Relaxed structures: Fd-3m LaNi2(111) on Pm-3m LaPd3(111)

4 cells of LaNi2(111) on 3 of LaPd3(111), with [1-10] along [1-21]; the film is strained by −0.4% and −0.4% in the plane and +0.6% along its normal. The learned potential PET-MAD placed the film on the substrate, for up to three pairs of terminations. DFT then relaxed up to 6 Å on each side of the interface, with the rest of the substrate held and the rest of the film rigid, and the same atoms of each slab alone.

The interface (39 La, 48 Ni and 45 Pd atoms), relaxed in r2SCAN+rVV10:
132
Lattice="0 10.2481 0 -8.8751 -5.124 0 0 0 38.4" pbc="T T F"
La -2.961 -1.696 7.295
La -5.919 3.428 7.295
La -0.003 3.428 7.295
Pd -7.376 -4.253 7.525
Pd -5.914 -1.72 7.528
Pd -7.417 0.872 7.527
Pd -4.417 0.871 7.525
Pd -1.5 0.872 7.527
Pd -8.873 3.404 7.528
Pd -2.956 3.404 7.528
Pd -4.459 5.996 7.527
Pd -1.459 5.995 7.525
Pd -7.428 -2.541 9.834
Pd -4.402 -2.537 9.836
Pd -2.958 -0.033 9.837
Pd -7.361 2.587 9.836
Pd -4.469 2.583 9.834
Pd -1.444 2.587 9.836
Pd -5.916 5.091 9.837
Pd 0 5.091 9.837
Pd -1.511 7.708 9.834
La -5.916 0.003 9.851
La 0.001 0.003 9.851
La -2.957 5.127 9.851
La -5.917 -3.416 12.254
Pd -7.396 -0.854 12.254
Pd -4.438 -0.854 12.254
Pd -1.479 -0.854 12.254
Pd -5.917 1.708 12.254
La -2.958 1.708 12.254
Pd 0 1.708 12.254
Pd -7.396 4.27 12.254
Pd -4.438 4.27 12.254
Pd -1.479 4.27 12.254
Pd -2.958 6.832 12.254
La 0 6.832 12.254
Pd -5.911 -1.699 14.647
Pd -1.471 0.846 14.646
La -5.913 3.412 14.597
Pd -1.49 5.975 14.647
Pd -7.414 -4.268 14.685
La -8.873 -1.708 14.656
Pd -7.389 0.836 14.69
Pd -4.426 0.844 14.661
Pd -2.945 3.429 14.689
Pd -4.436 5.99 14.663
La -2.956 8.539 14.721
Pd -0.013 8.532 14.658
La -5.786 -0.002 17.033
La -3.027 5.236 17.034
La -0.065 10.131 17.022
Pd -4.721 -2.676 17.11
Pd -7.446 -2.548 17.125
Pd -8.859 -0.059 17.131
Pd -2.91 0.31 17.11
Pd -7.308 2.536 17.066
Pd -4.458 2.65 17.071
Pd -1.435 2.603 17.128
Pd -5.988 5.064 17.065
Pd -1.235 7.488 17.106
Ni -5.911 3.415 19.239
Ni -5.919 -1.643 19.385
Ni -1.417 0.82 19.383
Ni -1.52 5.933 19.381
La -2.961 8.533 19.363
La -7.79 1.15 19.524
La -3.005 2.913 19.526
La -6.95 6.179 19.521
Ni -5.208 2.108 21.25
Ni -7.396 3.451 21.248
Ni -5.12 -2.957 21.33
Ni -7.429 -1.642 21.295
Ni -5.179 -0.363 21.261
Ni -2.954 0.774 21.329
Ni -0.662 2.119 21.302
Ni -0.791 4.625 21.296
Ni -5.141 4.68 21.251
Ni -3.011 5.934 21.253
Ni -0.797 7.287 21.324
Ni -0.676 9.783 21.25
La -7.381 0.84 22.726
La -2.969 3.421 22.733
La -7.41 5.958 22.729
La -2.961 8.525 22.707
Ni -4.438 0.853 23.369
Ni -8.871 3.408 23.365
Ni -0.001 3.409 23.376
Ni -4.441 5.969 23.364
La -5.917 3.416 23.844
La -5.92 -1.709 23.86
La -1.478 0.856 23.858
La -1.468 5.971 23.857
Ni -8.134 -2.998 25.443
Ni -8.139 -0.438 25.44
Ni -3.696 -0.436 25.443
Ni -5.921 0.846 25.443
Ni -8.134 2.126 25.443
Ni -3.702 2.124 25.44
Ni -1.484 3.408 25.443
Ni -8.139 4.686 25.44
Ni -3.696 4.688 25.443
Ni -5.921 5.97 25.443
Ni -3.702 7.248 25.44
Ni -1.484 8.532 25.443
La -5.918 -1.716 27.005
La -1.48 0.846 27.005
La -5.918 3.408 27.005
La -1.48 5.97 27.005
Ni -7.396 0.844 27.517
Ni -2.959 3.406 27.517
Ni -7.396 5.969 27.517
Ni -2.959 8.531 27.517
La -4.438 0.845 28.043
La 0 3.407 28.043
La -4.438 5.969 28.043
La 0 8.531 28.043
Ni -8.851 -4.279 29.625
Ni -6.66 -3.013 29.621
Ni -4.414 -1.716 29.625
Ni -2.222 -0.451 29.621
Ni -6.66 -0.415 29.624
Ni -8.851 0.845 29.625
Ni -6.66 2.111 29.621
Ni -2.223 2.147 29.624
Ni -4.414 3.408 29.625
Ni -6.66 4.709 29.624
Ni -2.222 4.673 29.621
Ni -2.223 7.271 29.624
La -8.865 -1.712 31.157
La -4.427 0.85 31.157
La -8.865 3.412 31.157
La -4.427 5.974 31.157

The strained slab of Fd-3m LaNi2(111) alone (24 La and 48 Ni atoms), relaxed in r2SCAN+rVV10:
72
Lattice="0 10.2481 0 -8.8751 -5.124 0 0 0 25.6" pbc="T T F"
La -7.412 -4.277 6.819
La -2.974 -1.715 6.819
La -7.412 0.847 6.819
La -2.974 3.409 6.819
Ni -5.932 -1.72 6.993
Ni -1.494 0.842 6.993
Ni -5.932 3.404 6.993
Ni -1.494 5.966 6.993
Ni -7.452 -1.712 8.775
Ni -5.166 -0.393 8.775
Ni -3.015 0.85 8.775
Ni -5.164 2.091 8.775
Ni -0.728 2.168 8.775
Ni -7.452 3.412 8.775
Ni -5.166 4.731 8.775
Ni -0.726 4.652 8.775
Ni -3.015 5.974 8.775
Ni -5.164 7.214 8.775
Ni -0.728 7.293 8.775
Ni -0.726 9.777 8.775
La -7.403 -4.271 10.212
La -2.966 -1.709 10.212
La -7.403 0.853 10.212
La -2.966 3.415 10.212
Ni -4.443 0.856 10.865
Ni -0.006 3.418 10.865
Ni -4.443 5.98 10.865
Ni -0.006 8.542 10.865
La -5.918 -1.699 11.356
La -1.48 0.863 11.356
La -5.918 3.425 11.356
La -1.48 5.987 11.356
Ni -8.139 -2.99 12.939
Ni -8.145 -0.431 12.935
Ni -3.702 -0.428 12.939
Ni -5.927 0.854 12.939
Ni -8.139 2.134 12.939
Ni -3.708 2.131 12.935
Ni -1.489 3.416 12.939
Ni -8.145 4.693 12.935
Ni -3.702 4.696 12.939
Ni -5.927 5.978 12.939
Ni -3.708 7.255 12.935
Ni -1.489 8.54 12.939
La -5.924 -1.708 14.501
La -1.486 0.854 14.501
La -5.924 3.416 14.501
La -1.486 5.978 14.501
Ni -7.402 -4.272 15.013
Ni -2.964 -1.71 15.013
Ni -7.402 0.852 15.013
Ni -2.964 3.414 15.013
La -4.443 0.853 15.539
La -0.006 3.415 15.539
La -4.443 5.977 15.539
La -0.006 8.539 15.539
Ni -8.857 -4.271 17.121
Ni -6.665 -3.006 17.116
Ni -4.42 -1.709 17.121
Ni -6.666 -0.408 17.12
Ni -2.228 -0.444 17.116
Ni -8.857 0.853 17.121
Ni -6.665 2.118 17.116
Ni -2.228 2.154 17.12
Ni -4.42 3.415 17.121
Ni -6.666 4.716 17.12
Ni -2.228 4.68 17.116
Ni -2.228 7.278 17.12
La -8.87 -1.704 18.653
La -4.433 0.858 18.653
La -8.87 3.42 18.653
La -4.433 5.982 18.653

The interface (39 La, 48 Ni and 45 Pd atoms), relaxed in r2SCAN+rVV10:
132
Lattice="0 10.2481 0 -8.8751 -5.124 0 0 0 38.4" pbc="T T F"
La -2.961 -1.696 7.169
La -5.919 3.428 7.169
La -0.003 3.428 7.169
Pd -7.376 -4.253 7.399
Pd -5.914 -1.72 7.402
Pd -7.417 0.872 7.401
Pd -4.417 0.871 7.399
Pd -1.5 0.872 7.401
Pd -8.873 3.404 7.402
Pd -2.956 3.404 7.402
Pd -4.459 5.996 7.401
Pd -1.459 5.995 7.399
Pd -7.428 -2.541 9.708
Pd -4.402 -2.537 9.709
La -5.916 0.003 9.725
Pd -2.958 -0.033 9.71
La 0.001 0.003 9.725
Pd -7.361 2.587 9.709
Pd -4.469 2.583 9.708
Pd -1.444 2.587 9.709
Pd -5.916 5.091 9.71
La -2.957 5.127 9.725
Pd 0 5.091 9.71
Pd -1.511 7.708 9.708
La -5.917 -3.416 12.128
Pd -7.396 -0.854 12.128
Pd -4.438 -0.854 12.128
Pd -1.479 -0.854 12.128
Pd -5.917 1.708 12.128
La -2.958 1.708 12.128
Pd 0 1.708 12.128
Pd -7.396 4.27 12.128
Pd -4.438 4.27 12.128
Pd -1.479 4.27 12.128
Pd -2.958 6.832 12.128
La 0 6.832 12.128
La -8.865 -1.71 14.444
Pd -5.906 -1.673 14.548
Pd -7.361 0.848 14.55
La -5.909 3.412 14.547
Pd -2.965 3.445 14.549
Pd -1.509 5.961 14.547
La -2.95 8.539 14.469
Pd -4.452 0.849 14.556
Pd -1.447 0.831 14.551
Pd -8.861 3.431 14.554
Pd -7.411 5.949 14.55
Pd -4.424 5.962 14.554
Pd -7.409 -2.521 16.862
Pd -4.427 -2.514 16.903
Pd -2.913 -0.036 16.91
Pd -7.522 2.469 16.948
Pd -4.281 2.486 16.948
Pd -1.422 2.557 16.857
Pd -0.026 5.084 16.863
Pd -5.93 5.277 16.948
Pd -1.52 7.662 16.901
La -5.885 0.062 17.039
La -8.832 5.062 17.045
La -3.026 5.115 17.037
La -6.028 -2.858 19.252
La -2.379 1.544 19.253
La -0.439 6.457 19.258
La -5.92 3.413 19.364
Ni -5.89 0.885 21.124
Ni -8.09 4.703 21.129
Ni -3.683 4.689 21.127
Ni -8.137 -3.004 21.197
Ni -8.067 -0.433 21.195
Ni -3.692 -0.444 21.19
Ni -8.016 2.174 21.249
Ni -1.454 3.471 21.197
Ni -3.625 7.257 21.188
Ni -1.457 8.579 21.188
Ni -3.75 2.204 21.252
Ni -5.899 5.883 21.256
La -5.886 -1.628 22.46
La -1.387 0.83 22.464
La -1.5 5.938 22.478
La -5.891 3.416 22.708
Ni -2.926 8.543 23.235
Ni -7.357 0.856 23.268
Ni -2.926 3.431 23.27
Ni -7.368 5.979 23.271
La -8.834 -1.702 23.783
La -4.338 0.818 23.787
La -4.397 6.062 23.784
La -0.038 8.523 23.785
Ni -8.846 -4.267 25.336
Ni -6.627 -2.989 25.333
Ni -4.409 -1.705 25.336
Ni -6.621 -0.425 25.336
Ni -2.189 -0.427 25.333
Ni -8.846 0.857 25.336
Ni -6.627 2.135 25.333
Ni -2.184 2.137 25.336
Ni -4.409 3.419 25.336
Ni -6.621 4.699 25.336
Ni -2.189 4.697 25.333
Ni -2.184 7.261 25.336
La -8.841 -1.707 26.916
La -4.403 0.855 26.916
La -8.841 3.417 26.916
La -4.403 5.979 26.916
Ni -5.884 -1.709 27.377
Ni -1.446 0.853 27.377
Ni -5.884 3.415 27.377
Ni -1.446 5.977 27.377
La -7.362 0.853 28.021
La -2.924 3.415 28.021
La -7.362 5.977 28.021
La -2.924 8.539 28.021
Ni -5.175 -2.941 29.475
Ni -7.309 -1.708 29.472
Ni -5.174 -0.472 29.476
Ni -0.737 -0.379 29.475
Ni -2.871 0.854 29.472
Ni -0.737 2.09 29.476
Ni -5.175 2.183 29.475
Ni -7.309 3.416 29.472
Ni -5.174 4.652 29.476
Ni -0.737 4.745 29.475
Ni -2.871 5.978 29.472
Ni -0.737 7.214 29.476
Ni -8.834 -1.703 31.245
Ni -4.396 0.859 31.245
Ni -8.834 3.421 31.245
Ni -4.396 5.983 31.245
La -7.375 0.862 31.321
La -2.937 3.424 31.321
La -7.375 5.986 31.321
La -2.937 8.548 31.321

The strained slab of Fd-3m LaNi2(111) alone (24 La and 48 Ni atoms), relaxed in r2SCAN+rVV10:
72
Lattice="0 10.2481 0 -8.8751 -5.124 0 0 0 25.6" pbc="T T F"
La -6.234 -1.025 6.904
La -1.796 1.545 6.903
La -6.233 4.114 6.902
La -1.794 6.685 6.9
Ni -8.149 -2.89 8.508
Ni -8.182 -0.298 8.492
Ni -3.713 -0.328 8.509
Ni -5.946 0.994 8.491
Ni -8.152 2.232 8.508
Ni -3.743 2.264 8.492
Ni -1.507 3.557 8.492
Ni -8.182 4.826 8.491
Ni -3.714 4.795 8.509
Ni -5.946 6.121 8.491
Ni -3.746 7.389 8.492
Ni -1.508 8.685 8.491
La -5.885 -1.696 10.048
La -1.445 0.866 10.047
La -5.887 3.425 10.045
La -1.45 5.988 10.043
Ni -7.359 0.865 10.601
Ni -2.921 3.427 10.601
Ni -7.359 5.989 10.602
Ni -2.921 8.552 10.602
La -8.826 -1.698 11.136
La -4.387 0.864 11.136
La -8.828 3.422 11.135
La -4.39 5.984 11.136
Ni -8.842 -4.26 12.696
Ni -6.623 -2.982 12.693
Ni -4.405 -1.698 12.696
Ni -6.618 -0.418 12.696
Ni -2.186 -0.42 12.693
Ni -8.842 0.864 12.696
Ni -6.623 2.142 12.693
Ni -2.18 2.144 12.696
Ni -4.405 3.427 12.696
Ni -6.618 4.707 12.696
Ni -2.186 4.704 12.693
Ni -2.18 7.268 12.696
La -8.837 -1.7 14.276
La -4.4 0.862 14.276
La -8.837 3.424 14.276
La -4.4 5.986 14.276
Ni -5.88 -1.702 14.737
Ni -1.443 0.86 14.737
Ni -5.88 3.422 14.737
Ni -1.443 5.984 14.737
La -7.358 0.86 15.381
La -2.921 3.422 15.381
La -7.358 5.984 15.381
La -2.921 8.546 15.381
Ni -5.171 -2.934 16.835
Ni -7.305 -1.701 16.832
Ni -5.171 -0.465 16.836
Ni -0.734 -0.372 16.835
Ni -2.868 0.861 16.832
Ni -0.733 2.097 16.836
Ni -5.171 2.19 16.835
Ni -7.305 3.423 16.832
Ni -5.171 4.659 16.836
Ni -0.734 4.752 16.835
Ni -2.868 5.985 16.832
Ni -0.733 7.221 16.836
Ni -8.83 -1.696 18.605
Ni -4.392 0.866 18.605
Ni -8.83 3.428 18.605
Ni -4.392 5.99 18.605
La -7.371 -4.255 18.681
La -2.933 -1.693 18.681
La -7.371 0.869 18.681
La -2.933 3.431 18.681
